Relaxed structures from a DFT study of SiMe3Cl adsorbed on hydroxylated hexagonal La2O3(0001), with 10.0 OH per nm²

They can include metastable forms and reference structures, such as a clean host or a free molecule. Learned potentials proposed many of the starting structures, and made any amorphous part.

A slab (C3ClH21La36O60Si), relaxed in r2SCAN+rVV10 with the first 45 atoms held:
122
Lattice="11.7859 0 0 -5.893 10.2069 0 0 0 33" pbc="T T F"
O 1.963 1.134 5
O 5.891 1.134 5
O 9.82 1.134 5
O -0.001 4.536 5
O 3.927 4.536 5
O 7.856 4.536 5
O -1.966 7.938 5
O 1.963 7.938 5
O 5.891 7.938 5
La -0.001 2.267 5.603
La 3.928 2.267 5.603
La 7.856 2.267 5.603
La -1.965 5.67 5.603
La 1.963 5.67 5.603
La 5.892 5.67 5.603
La -3.93 9.072 5.603
La -0.001 9.072 5.603
La 3.928 9.072 5.603
O 3.926 0 7.106
O 7.855 0 7.106
O 11.784 0 7.106
O 1.962 3.402 7.106
O 5.891 3.402 7.106
O 9.82 3.402 7.106
O -0.002 6.805 7.106
O 3.926 6.805 7.106
O 7.855 6.805 7.106
La 1.96 1.131 8.585
La 5.888 1.131 8.585
La 9.817 1.131 8.585
La -0.005 4.533 8.585
La 3.924 4.533 8.585
La 7.853 4.533 8.585
La -1.969 7.936 8.585
La 1.96 7.936 8.585
La 5.888 7.936 8.585
O -0.004 2.265 9.241
O 3.924 2.265 9.241
O 7.853 2.265 9.241
O -1.968 5.668 9.241
O 1.96 5.668 9.241
O 5.889 5.668 9.241
O -3.933 9.07 9.241
O -0.004 9.07 9.241
O 3.924 9.07 9.241
O 5.885 1.044 11.011
O 1.892 1.164 11.044
O 9.887 1.177 11.045
O 5.889 7.934 10.962
O 3.984 4.571 11.095
O 7.786 4.577 11.085
O -1.929 7.883 11.126
O 1.933 7.895 11.133
O -0.006 4.568 11.248
La 3.917 2.216 11.674
La 7.852 2.223 11.677
La 5.887 5.785 11.742
La -0.005 9.066 11.658
La 3.983 9.104 11.745
La -0.002 2.255 11.784
La -2.064 5.633 11.764
La 2.048 5.634 11.753
La -3.974 9.084 11.753
O 5.87 2.776 13.207
O 5.949 9.878 13.245
O 2.528 3.211 13.316
O 9.187 3.252 13.334
O -4.052 7.188 13.325
O 4.049 7.244 13.307
O 3.628 0.158 13.407
O 8.143 0.208 13.388
H 5.884 3.647 13.681
O 0.01 8.66 13.994
O 1.714 5.806 14.141
O -1.698 5.838 14.154
O -0.055 2.393 14.303
O 5.869 5.181 14.257
La 5.897 0.764 14.743
La 1.971 1.337 14.711
La 9.701 1.39 14.783
La 5.885 7.83 14.758
La 3.688 4.61 14.862
La 8.069 4.679 14.854
La -2.038 8.013 14.93
La 2.087 7.999 14.876
La -0.002 4.643 15.2
O 4.203 2.281 15.69
O 7.469 2.41 15.722
O 4.282 9.433 15.821
O -4.147 9.409 15.856
O 3.873 6.612 16.247
O 7.923 6.641 16.315
O 0.048 6.888 16.293
O 1.85 3.528 16.371
O -1.884 3.57 16.391
O 1.598 9.839 16.442
H 7.609 2.048 16.604
H 4.036 2.216 16.637
H 3.732 9.414 16.615
O -1.167 9.67 16.56
H -4.102 9.088 16.761
H 0.791 9.62 16.936
H 5.873 3.657 17.101
H -0.038 7.351 17.131
H -1.771 10.145 17.135
H 3.842 6.871 17.171
H 2.084 3.383 17.292
H 9.652 3.486 17.314
H -3.822 6.661 17.274
H 4.924 4.879 17.978
C 5.743 4.161 18.064
H 6.657 4.73 18.264
H 6.771 1.035 18.477
Cl 3.604 1.993 19.046
C 6.74 1.582 19.424
Si 5.461 2.924 19.416
H 7.733 2.009 19.598
H 6.547 0.858 20.218
C 5.287 3.739 21.078
H 4.491 4.486 21.067
H 6.218 4.242 21.351
H 5.057 3.009 21.855

A slab (C3ClH21La36O60Si), relaxed in r2SCAN+rVV10 with the first 45 atoms held:
122
Lattice="11.7859 0 0 -5.893 10.2069 0 0 0 33" pbc="T T F"
O 1.963 1.134 5
O 5.891 1.134 5
O 9.82 1.134 5
O -0.001 4.536 5
O 3.927 4.536 5
O 7.856 4.536 5
O -1.966 7.938 5
O 1.963 7.938 5
O 5.891 7.938 5
La -0.001 2.267 5.603
La 3.928 2.267 5.603
La 7.856 2.267 5.603
La -1.965 5.67 5.603
La 1.963 5.67 5.603
La 5.892 5.67 5.603
La -3.93 9.072 5.603
La -0.001 9.072 5.603
La 3.928 9.072 5.603
O 3.926 0 7.106
O 7.855 0 7.106
O 11.784 0 7.106
O 1.962 3.402 7.106
O 5.891 3.402 7.106
O 9.82 3.402 7.106
O -0.002 6.805 7.106
O 3.926 6.805 7.106
O 7.855 6.805 7.106
La 1.96 1.131 8.585
La 5.888 1.131 8.585
La 9.817 1.131 8.585
La -0.005 4.533 8.585
La 3.924 4.533 8.585
La 7.853 4.533 8.585
La -1.969 7.936 8.585
La 1.96 7.936 8.585
La 5.888 7.936 8.585
O -0.004 2.265 9.241
O 3.924 2.265 9.241
O 7.853 2.265 9.241
O -1.968 5.668 9.241
O 1.96 5.668 9.241
O 5.889 5.668 9.241
O -3.933 9.07 9.241
O -0.004 9.07 9.241
O 3.924 9.07 9.241
O 5.879 1.048 11.012
O 1.891 1.163 11.04
O 9.889 1.177 11.045
O 5.886 7.935 10.959
O 3.973 4.569 11.104
O 7.783 4.57 11.082
O -1.913 7.882 11.117
O 1.941 7.906 11.132
O -0.006 4.56 11.262
La 3.906 2.216 11.676
La 7.852 2.219 11.682
La 2.042 5.643 11.75
La 5.888 5.783 11.732
La -3.961 9.075 11.745
La 0 9.072 11.661
La 3.992 9.109 11.748
La -0.002 2.246 11.799
La -2.069 5.638 11.754
O 5.853 2.778 13.208
O 6.036 9.867 13.232
O 2.476 3.189 13.324
O 9.183 3.249 13.344
O -4.044 7.128 13.284
O 4.047 7.273 13.31
O 3.634 0.153 13.413
O 8.138 0.241 13.401
H 5.872 3.653 13.676
O 0.032 8.67 13.999
O 1.725 5.812 14.137
O -1.675 5.85 14.132
O 5.843 5.187 14.235
O -0.101 2.35 14.354
La 1.931 1.293 14.696
La 5.912 7.805 14.738
La 5.885 0.779 14.755
La 8.057 4.714 14.813
La 9.617 1.422 14.86
La 3.676 4.594 14.858
La -1.998 8.004 14.949
La 2.102 8.002 14.887
La -0.006 4.625 15.159
O 4.149 2.256 15.709
O 7.401 2.497 15.744
O 4.352 9.445 15.759
O -4.073 9.38 15.875
O 3.894 6.624 16.224
O 7.913 6.62 16.299
O 0.049 6.881 16.282
O -1.893 3.605 16.402
O 1.863 3.598 16.402
O 1.657 9.901 16.412
H 3.939 9.262 16.609
O -1.128 9.673 16.57
H 7.497 2.194 16.653
H 4.028 2.268 16.662
H -4.168 9.012 16.759
H 0.892 9.744 16.986
H -1.881 10.098 16.991
H 0.001 0.729 17.083
H -0.027 7.323 17.132
H 3.981 6.755 17.172
H 9.542 3.658 17.295
H 7.86 6.694 17.255
H 1.925 3.54 17.358
C 0.226 1.11 18.084
H 1.312 1.13 18.202
H -0.152 2.133 18.154
H 3.017 10.19 18.34
Cl 5.843 8.23 18.775
C 9.367 0.111 19.328
Si 5.324 10.195 19.331
H 9.077 1.1 19.699
H 3.035 9.576 19.998
C 0.122 0.235 21.039
H 1.204 0.092 21.052
H -0.089 1.25 21.388
H 5.572 9.743 21.75

A slab (C3ClH21La36O60Si), relaxed in r2SCAN+rVV10 with the first 45 atoms held:
122
Lattice="11.7859 0 0 -5.893 10.2069 0 0 0 33" pbc="T T F"
O 1.963 1.134 5
O 5.891 1.134 5
O 9.82 1.134 5
O -0.001 4.536 5
O 3.927 4.536 5
O 7.856 4.536 5
O -1.966 7.938 5
O 1.963 7.938 5
O 5.891 7.938 5
La -0.001 2.267 5.603
La 3.928 2.267 5.603
La 7.856 2.267 5.603
La -1.965 5.67 5.603
La 1.963 5.67 5.603
La 5.892 5.67 5.603
La -3.93 9.072 5.603
La -0.001 9.072 5.603
La 3.928 9.072 5.603
O 3.926 0 7.106
O 7.855 0 7.106
O 11.784 0 7.106
O 1.962 3.402 7.106
O 5.891 3.402 7.106
O 9.82 3.402 7.106
O -0.002 6.805 7.106
O 3.926 6.805 7.106
O 7.855 6.805 7.106
La 1.96 1.131 8.585
La 5.888 1.131 8.585
La 9.817 1.131 8.585
La -0.005 4.533 8.585
La 3.924 4.533 8.585
La 7.853 4.533 8.585
La -1.969 7.936 8.585
La 1.96 7.936 8.585
La 5.888 7.936 8.585
O -0.004 2.265 9.241
O 3.924 2.265 9.241
O 7.853 2.265 9.241
O -1.968 5.668 9.241
O 1.96 5.668 9.241
O 5.889 5.668 9.241
O -3.933 9.07 9.241
O -0.004 9.07 9.241
O 3.924 9.07 9.241
O 5.88 1.053 11.011
O 1.89 1.154 11.037
O 9.89 1.186 11.046
O 5.885 7.93 10.962
O 3.97 4.566 11.109
O 7.782 4.576 11.08
O -1.914 7.881 11.125
O 1.939 7.908 11.126
O 0 4.556 11.259
La 3.902 2.209 11.68
La 7.852 2.225 11.687
La -2.06 5.63 11.749
La 2.042 5.649 11.749
La 5.884 5.778 11.731
La -3.967 9.075 11.747
La 0.001 9.078 11.656
La 3.989 9.117 11.745
La 0.005 2.241 11.81
O 5.839 2.788 13.21
O 6.01 9.862 13.22
O 2.477 3.155 13.332
O -4.037 7.137 13.314
O 4.033 7.275 13.303
O 3.633 0.136 13.419
O 8.136 0.274 13.394
O 9.176 3.272 13.353
H 5.884 3.658 13.682
O 0.052 8.68 13.989
O 1.738 5.791 14.137
O -1.652 5.863 14.118
O 5.85 5.201 14.242
O -0.102 2.343 14.362
La 1.937 1.286 14.736
La 5.878 7.817 14.725
La 5.898 0.787 14.761
La 8.07 4.754 14.816
La 9.613 1.434 14.864
La 3.684 4.564 14.857
La -1.991 8.029 14.894
La 2.1 7.986 14.895
La 0.004 4.631 15.171
O 4.165 2.261 15.728
O 7.401 2.523 15.729
O 4.29 9.412 15.74
O -4.144 9.369 15.874
O 3.898 6.586 16.229
O 0.09 6.89 16.27
O 1.823 3.551 16.39
O -1.928 3.689 16.4
O -3.822 6.702 16.359
O 1.687 9.923 16.408
O -1.13 9.66 16.54
H 7.49 2.256 16.65
H -4.042 8.739 16.599
H 3.784 9.384 16.562
H 4.061 2.159 16.679
H 0.936 9.765 17
H -0.035 7.375 17.091
H -1.82 10.05 17.084
H -0.085 0.515 17.162
H 3.881 6.693 17.184
H 2.108 3.332 17.28
H 9.606 3.631 17.324
H -3.716 6.483 17.29
H -0.1 2.21 17.716
C -0.246 1.172 18.024
H 10.498 1.048 18.341
H -4.712 8.537 18.686
Cl 2.838 1.276 18.88
Si 0.888 0.675 19.398
C -4.957 9.038 19.624
H 5.848 8.678 19.947
H -4.223 8.743 20.375
H 0.526 2.638 20.852
C 0.504 1.556 20.989
H -0.494 1.281 21.342
H 1.222 1.299 21.77

A slab (C3ClH21La36O60Si), relaxed in r2SCAN+rVV10 with the first 45 atoms held:
122
Lattice="11.7859 0 0 -5.893 10.2069 0 0 0 33" pbc="T T F"
O 1.963 1.134 5
O 5.891 1.134 5
O 9.82 1.134 5
O -0.001 4.536 5
O 3.927 4.536 5
O 7.856 4.536 5
O -1.966 7.938 5
O 1.963 7.938 5
O 5.891 7.938 5
La -0.001 2.267 5.603
La 3.928 2.267 5.603
La 7.856 2.267 5.603
La -1.965 5.67 5.603
La 1.963 5.67 5.603
La 5.892 5.67 5.603
La -3.93 9.072 5.603
La -0.001 9.072 5.603
La 3.928 9.072 5.603
O 3.926 0 7.106
O 7.855 0 7.106
O 11.784 0 7.106
O 1.962 3.402 7.106
O 5.891 3.402 7.106
O 9.82 3.402 7.106
O -0.002 6.805 7.106
O 3.926 6.805 7.106
O 7.855 6.805 7.106
La 1.96 1.131 8.585
La 5.888 1.131 8.585
La 9.817 1.131 8.585
La -0.005 4.533 8.585
La 3.924 4.533 8.585
La 7.853 4.533 8.585
La -1.969 7.936 8.585
La 1.96 7.936 8.585
La 5.888 7.936 8.585
O -0.004 2.265 9.241
O 3.924 2.265 9.241
O 7.853 2.265 9.241
O -1.968 5.668 9.241
O 1.96 5.668 9.241
O 5.889 5.668 9.241
O -3.933 9.07 9.241
O -0.004 9.07 9.241
O 3.924 9.07 9.241
O 5.878 1.052 11.013
O 1.89 1.154 11.039
O 9.894 1.182 11.044
O 5.883 7.933 10.963
O 3.969 4.57 11.111
O 7.776 4.572 11.079
O -1.91 7.876 11.116
O 1.944 7.909 11.132
O 0.001 4.558 11.251
La 3.901 2.213 11.68
La 7.853 2.221 11.687
La -2.064 5.629 11.744
La 5.886 5.78 11.738
La -3.954 9.065 11.74
La -0.002 9.077 11.66
La 3.988 9.118 11.743
La 0.002 2.252 11.8
La 2.039 5.645 11.752
O 5.842 2.789 13.21
O 2.458 3.167 13.323
O 9.178 3.271 13.339
O -4.048 7.103 13.293
O 4.049 7.313 13.321
O 6.07 9.859 13.253
O 3.636 0.114 13.394
O 8.148 0.266 13.398
H 5.87 3.655 13.691
O 0.061 8.678 13.993
O 1.75 5.797 14.142
O -1.639 5.862 14.106
O 5.825 5.193 14.267
O -0.117 2.346 14.353
La 1.9 1.239 14.677
La 5.897 7.825 14.739
La 5.896 0.783 14.768
La 8.068 4.751 14.79
La 9.601 1.438 14.886
La 3.669 4.551 14.877
La -1.973 8.013 14.918
La 2.116 7.997 14.891
La 0.002 4.619 15.16
O 4.104 2.198 15.68
O 7.375 2.539 15.73
O 4.359 9.459 15.784
O -4.072 9.374 15.899
O 3.892 6.619 16.22
O -3.819 6.675 16.333
O 0.073 6.88 16.274
O -1.918 3.649 16.377
O 1.865 3.574 16.441
O 1.701 9.933 16.387
H 3.927 2.255 16.624
H 3.858 9.396 16.607
O -1.102 9.655 16.563
H 7.5 2.317 16.659
H -4.046 8.805 16.675
H 0.974 9.788 17.009
H -1.862 10.077 16.973
H 5.724 4.449 17.114
H -0.039 7.342 17.11
H -3.623 6.427 17.243
H 3.894 6.753 17.17
H 9.552 3.708 17.282
H 1.788 3.495 17.395
C 5.318 4.176 18.093
H 4.235 4.334 18.073
H 5.512 3.112 18.249
H 6.11 7.325 18.166
C 5.818 7.026 19.175
Cl 8.168 4.884 19.305
H 4.762 7.278 19.318
Si 6.097 5.207 19.427
H 6.397 7.615 19.888
C 5.577 4.653 21.122
H 4.499 4.786 21.25
H 5.808 3.597 21.278
H 6.082 5.229 21.899

A slab (C3ClH21La36O60Si), relaxed in r2SCAN+rVV10 with the first 45 atoms held:
122
Lattice="11.7859 0 0 -5.893 10.2069 0 0 0 33" pbc="T T F"
O 1.963 1.134 5
O 5.891 1.134 5
O 9.82 1.134 5
O -0.001 4.536 5
O 3.927 4.536 5
O 7.856 4.536 5
O -1.966 7.938 5
O 1.963 7.938 5
O 5.891 7.938 5
La -0.001 2.267 5.603
La 3.928 2.267 5.603
La 7.856 2.267 5.603
La -1.965 5.67 5.603
La 1.963 5.67 5.603
La 5.892 5.67 5.603
La -3.93 9.072 5.603
La -0.001 9.072 5.603
La 3.928 9.072 5.603
O 3.926 0 7.106
O 7.855 0 7.106
O 11.784 0 7.106
O 1.962 3.402 7.106
O 5.891 3.402 7.106
O 9.82 3.402 7.106
O -0.002 6.805 7.106
O 3.926 6.805 7.106
O 7.855 6.805 7.106
La 1.96 1.131 8.585
La 5.888 1.131 8.585
La 9.817 1.131 8.585
La -0.005 4.533 8.585
La 3.924 4.533 8.585
La 7.853 4.533 8.585
La -1.969 7.936 8.585
La 1.96 7.936 8.585
La 5.888 7.936 8.585
O -0.004 2.265 9.241
O 3.924 2.265 9.241
O 7.853 2.265 9.241
O -1.968 5.668 9.241
O 1.96 5.668 9.241
O 5.889 5.668 9.241
O -3.933 9.07 9.241
O -0.004 9.07 9.241
O 3.924 9.07 9.241
O 5.89 1.025 11.035
O 1.906 1.168 11.027
O 9.868 1.17 11.033
O 5.887 7.944 10.965
O 3.991 4.577 11.082
O 7.783 4.566 11.078
O -1.93 7.89 11.146
O 1.928 7.893 11.134
O -0.005 4.581 11.249
La 3.913 2.221 11.672
La 7.86 2.219 11.678
La 5.891 5.787 11.727
La -0.001 9.048 11.672
La -0.004 2.243 11.769
La -2.069 5.624 11.758
La 2.055 5.632 11.758
La -3.989 9.106 11.751
La 3.98 9.107 11.761
O 5.875 2.79 13.213
O 5.902 9.977 13.184
O 2.554 3.242 13.304
O 9.197 3.229 13.323
O -4.066 7.222 13.3
O 4.058 7.239 13.317
O 3.673 0.219 13.432
O 8.132 0.2 13.471
H 5.888 3.685 13.658
O -1.725 5.832 14.138
O 0.018 8.697 14.072
O -0.009 2.478 14.215
O 5.892 5.165 14.23
O 1.731 5.866 14.152
La 5.869 0.809 14.658
La 5.892 7.755 14.749
La 1.945 1.38 14.764
La 9.822 1.387 14.786
La 3.7 4.602 14.862
La 8.079 4.596 14.884
La -2.084 7.981 14.916
La 2.082 7.99 14.969
La 0.005 4.662 15.169
O 7.533 2.254 15.733
O -4.086 9.315 15.705
O 4.222 2.264 15.757
O 4.097 9.336 15.756
O 3.951 6.562 16.239
O -1.921 3.631 16.346
O 7.867 6.569 16.256
O 0.016 6.874 16.301
O 1.939 3.647 16.352
H -4.381 9.497 16.607
H 4.464 9.544 16.626
O -1.173 9.633 16.589
H 7.676 2.215 16.683
H 4.006 2.385 16.686
H 0.089 9.548 16.907
O 1.204 9.583 16.962
H 1.646 3.215 17.163
H -1.736 3.288 17.225
H 3.929 6.712 17.187
H 7.885 6.739 17.201
H -0.042 7.192 17.206
H -1.697 10.144 17.21
Cl 0.1 1.164 17.324
H 9.313 1.303 18.22
H 3.837 8.453 18.471
Si 1.699 9.728 18.534
H 7.747 2.004 18.719
H 2.448 7.37 18.714
C 8.431 1.159 18.85
C 2.874 8.343 18.976
H 5.395 0.238 19.46
H -0.372 8.686 19.461
C 0.187 9.61 19.631
H 8.785 1.199 19.884
H 3.07 8.34 20.051
H 0.471 9.635 20.686

A slab (C3ClH21La36O60Si), relaxed in r2SCAN+rVV10 with the first 45 atoms held:
122
Lattice="11.7859 0 0 -5.893 10.2069 0 0 0 33" pbc="T T F"
O 1.963 1.134 5
O 5.891 1.134 5
O 9.82 1.134 5
O -0.001 4.536 5
O 3.927 4.536 5
O 7.856 4.536 5
O -1.966 7.938 5
O 1.963 7.938 5
O 5.891 7.938 5
La -0.001 2.267 5.603
La 3.928 2.267 5.603
La 7.856 2.267 5.603
La -1.965 5.67 5.603
La 1.963 5.67 5.603
La 5.892 5.67 5.603
La -3.93 9.072 5.603
La -0.001 9.072 5.603
La 3.928 9.072 5.603
O 3.926 0 7.106
O 7.855 0 7.106
O 11.784 0 7.106
O 1.962 3.402 7.106
O 5.891 3.402 7.106
O 9.82 3.402 7.106
O -0.002 6.805 7.106
O 3.926 6.805 7.106
O 7.855 6.805 7.106
La 1.96 1.131 8.585
La 5.888 1.131 8.585
La 9.817 1.131 8.585
La -0.005 4.533 8.585
La 3.924 4.533 8.585
La 7.853 4.533 8.585
La -1.969 7.936 8.585
La 1.96 7.936 8.585
La 5.888 7.936 8.585
O -0.004 2.265 9.241
O 3.924 2.265 9.241
O 7.853 2.265 9.241
O -1.968 5.668 9.241
O 1.96 5.668 9.241
O 5.889 5.668 9.241
O -3.933 9.07 9.241
O -0.004 9.07 9.241
O 3.924 9.07 9.241
O 5.882 7.942 10.939
O 5.875 1.041 11.007
O 1.906 1.173 11.031
O 9.873 1.202 11.036
O 3.966 4.559 11.09
O 7.771 4.564 11.062
O 1.945 7.9 11.144
O -1.895 7.87 11.152
O 0.013 4.565 11.399
La 3.911 2.226 11.693
La 7.838 2.232 11.708
La 5.881 5.784 11.72
La -3.965 9.085 11.691
La 0.015 9.07 11.674
La 3.995 9.137 11.714
La -0.005 2.215 11.799
La -2.091 5.614 11.782
La 2.082 5.646 11.814
O 5.825 2.683 13.229
O -4.033 7.13 13.238
O 6.077 9.877 13.162
O 4.045 7.351 13.268
O 3.639 0.069 13.411
O 8.125 0.255 13.413
O 2.519 3.187 13.403
O 9.131 3.325 13.384
H 5.859 3.579 13.648
O 0.068 8.589 14.049
O 5.795 5.165 14.126
O -1.657 5.897 14.175
O -0.145 2.322 14.31
O 1.809 5.791 14.251
La 1.905 1.271 14.705
La 5.905 7.846 14.686
La -2.139 8.07 14.719
La 5.906 0.712 14.809
La 2.234 8.022 14.838
La 7.986 4.758 14.908
La 9.531 1.462 14.955
La 0.003 4.532 14.98
La 3.763 4.51 15.071
O 7.386 2.487 15.685
O 4.475 9.517 15.707
O 4.105 2.075 15.777
O -4.075 9.419 15.857
O 3.909 6.736 16.183
O -3.876 6.827 16.246
O 1.825 9.958 16.305
O -1.887 3.73 16.366
O 1.743 3.482 16.457
H 7.06 2.726 16.566
H -4.033 8.771 16.572
O -1.005 9.325 16.579
H 4.091 9.338 16.572
H 4.131 2.162 16.736
O 0.31 7.105 16.659
H -0.187 7.988 16.791
H 4.3 6.532 17.041
H 7.58 6.465 17.079
H 1.353 9.921 17.142
H 9.617 3.723 17.284
H -1.624 9.617 17.254
Cl 5.901 4.569 17.42
H 0.569 0.778 17.545
H 0.521 6.778 17.54
H -0.731 1.964 17.748
Si 1.481 3.069 18.014
C 0.25 1.655 18.12
H -0.141 4.901 18.49
H 3.349 1.505 18.558
H 3.88 3.187 18.765
C 3.038 2.501 18.893
C 0.798 4.557 18.938
H 1.525 5.375 18.916
H 0.123 1.325 19.156
H 2.845 2.416 19.967
H 0.593 4.336 19.988

A slab (C3ClH21La36O60Si), relaxed in r2SCAN+rVV10 with the first 45 atoms held:
122
Lattice="11.7859 0 0 -5.893 10.2069 0 0 0 33" pbc="T T F"
O 1.963 1.134 5
O 5.891 1.134 5
O 9.82 1.134 5
O -0.001 4.536 5
O 3.927 4.536 5
O 7.856 4.536 5
O -1.966 7.938 5
O 1.963 7.938 5
O 5.891 7.938 5
La -0.001 2.267 5.603
La 3.928 2.267 5.603
La 7.856 2.267 5.603
La -1.965 5.67 5.603
La 1.963 5.67 5.603
La 5.892 5.67 5.603
La -3.93 9.072 5.603
La -0.001 9.072 5.603
La 3.928 9.072 5.603
O 3.926 0 7.106
O 7.855 0 7.106
O 11.784 0 7.106
O 1.962 3.402 7.106
O 5.891 3.402 7.106
O 9.82 3.402 7.106
O -0.002 6.805 7.106
O 3.926 6.805 7.106
O 7.855 6.805 7.106
La 1.96 1.131 8.585
La 5.888 1.131 8.585
La 9.817 1.131 8.585
La -0.005 4.533 8.585
La 3.924 4.533 8.585
La 7.853 4.533 8.585
La -1.969 7.936 8.585
La 1.96 7.936 8.585
La 5.888 7.936 8.585
O -0.004 2.265 9.241
O 3.924 2.265 9.241
O 7.853 2.265 9.241
O -1.968 5.668 9.241
O 1.96 5.668 9.241
O 5.889 5.668 9.241
O -3.933 9.07 9.241
O -0.004 9.07 9.241
O 3.924 9.07 9.241
O 5.89 7.893 10.948
O 5.89 1.071 11.031
O 1.893 1.158 11.036
O 9.88 1.173 11.029
O 3.978 4.574 11.086
O 7.795 4.578 11.083
O -1.933 7.908 11.135
O 1.906 7.903 11.115
O 0.016 4.549 11.296
La 3.901 2.231 11.696
La 7.875 2.243 11.69
La -2.04 5.634 11.748
La 5.886 5.748 11.734
La -4.001 9.089 11.726
La -0.007 9.091 11.663
La 3.967 9.097 11.711
La -0.003 2.222 11.809
La 2.058 5.659 11.759
O 5.841 9.765 13.146
O 5.876 2.895 13.152
O 9.344 3.292 13.301
O 3.993 7.183 13.257
O 3.632 0.215 13.406
O 8.137 0.222 13.393
O 2.512 3.251 13.364
O -4.012 7.221 13.351
H 5.92 3.687 13.734
O 0.019 8.683 14.018
O -1.609 5.901 14.084
O 1.681 5.88 14.154
O 0.048 2.207 14.323
O 5.926 5.292 14.356
La 5.82 7.869 14.667
La 5.929 0.821 14.755
La 9.71 1.399 14.818
La -2.106 8.087 14.797
La 2.147 1.366 14.892
La 3.703 4.711 14.86
La 8.147 4.754 14.867
La 2.097 8.058 14.852
La 0.016 4.495 14.959
O 7.552 2.458 15.55
O 4.371 2.511 15.698
O -4.284 9.312 15.73
O 4.233 9.42 15.767
O -1.784 3.55 16.306
O 1.864 3.56 16.323
O 3.787 6.672 16.324
O -1.604 10.044 16.337
O 1.536 9.918 16.398
H 7.521 2.543 16.51
O -3.235 6.579 16.532
H 4.263 2.19 16.601
H -4.023 9.123 16.639
H 3.761 9.403 16.608
Cl -0.024 6.906 16.856
H -2.411 6.51 17.039
H 1.05 9.556 17.146
H 9.672 3.614 17.208
H -1.328 9.702 17.193
H 1.94 3.645 17.276
H 7.787 5.434 17.459
O 7.431 4.517 17.634
H 6.62 7.195 17.652
H 4.582 4.246 17.919
Si 4.122 6.74 17.918
H 5.686 8.654 17.984
H 6.578 4.635 18.061
C 5.771 7.588 18.22
C 4.176 4.985 18.621
H 2.814 8.748 18.615
H 1.861 7.278 18.814
H 3.165 4.655 18.875
C 2.864 7.696 18.915
H 6.042 7.514 19.277
H 4.76 4.93 19.544
H 3.142 7.677 19.973
